Relaxed structures: Fm-3m Ca(100) on Fm-3m Ni(100)

2 cells of Ca(100) on 5 of Ni(100), with [010] along [01-3]; the film is strained by −1.3% and −1.3% in the plane and +1.5% along its normal. The learned potential PET-MAD placed the film on the substrate, for up to three pairs of terminations. DFT then relaxed up to 6 Å on each side of the interface, with the rest of the substrate held and the rest of the film rigid, and the same atoms of each slab alone.

The interface (Ca10Ni35), relaxed in r2SCAN+rVV10:
45
Lattice="2.4529 4.9059 0 -4.9059 2.4529 0 0 0 38.4" pbc="T T F"
Ni 0 0 7.202
Ni -2.453 2.453 7.202
Ni 0 2.453 7.202
Ni -2.453 4.906 7.202
Ni 0 4.906 7.202
Ni -1.226 1.226 8.937
Ni -3.679 3.679 8.937
Ni -1.226 3.679 8.937
Ni 1.227 3.679 8.937
Ni -1.226 6.132 8.937
Ni 0 0 10.671
Ni -2.453 2.453 10.671
Ni 0 2.453 10.671
Ni -2.453 4.906 10.671
Ni 0 4.906 10.671
Ni -1.226 1.226 12.406
Ni -3.679 3.679 12.406
Ni -1.226 3.679 12.406
Ni 1.227 3.679 12.406
Ni -1.226 6.132 12.406
Ni -0.002 0.002 14.141
Ni -2.452 2.452 14.141
Ni 0 2.457 14.136
Ni -2.454 4.906 14.135
Ni -0.001 4.903 14.136
Ni -1.226 1.227 15.875
Ni -3.667 3.709 15.861
Ni -1.209 3.671 15.905
Ni 1.205 3.687 15.903
Ni -1.239 6.104 15.858
Ni -2.479 2.433 17.489
Ni -4.881 2.472 17.486
Ni 0.008 2.447 17.648
Ni -2.455 4.91 17.59
Ni -0.013 4.912 17.64
Ca -1.813 3.168 19.891
Ca 1.777 4.259 19.891
Ca 0.587 1.874 22.864
Ca -0.635 5.561 22.866
Ca -1.865 3.106 25.66
Ca 1.815 4.332 25.66
Ca 0.587 1.876 28.465
Ca -0.64 5.555 28.465
Ca -1.865 3.097 31.195
Ca 1.814 4.323 31.195

The strained slab of Fm-3m Ca(100) alone (Ca10), relaxed in r2SCAN+rVV10:
10
Lattice="2.4529 4.9059 0 -4.9059 2.4529 0 0 0 25.6" pbc="T T F"
Ca -1.861 3.096 7.266
Ca 1.819 4.323 7.266
Ca 0.591 1.875 9.996
Ca -0.635 5.554 9.996
Ca -1.86 3.105 12.799
Ca 1.819 4.331 12.799
Ca 0.591 1.875 15.604
Ca -0.635 5.555 15.604
Ca -1.861 3.096 18.334
Ca 1.818 4.323 18.334
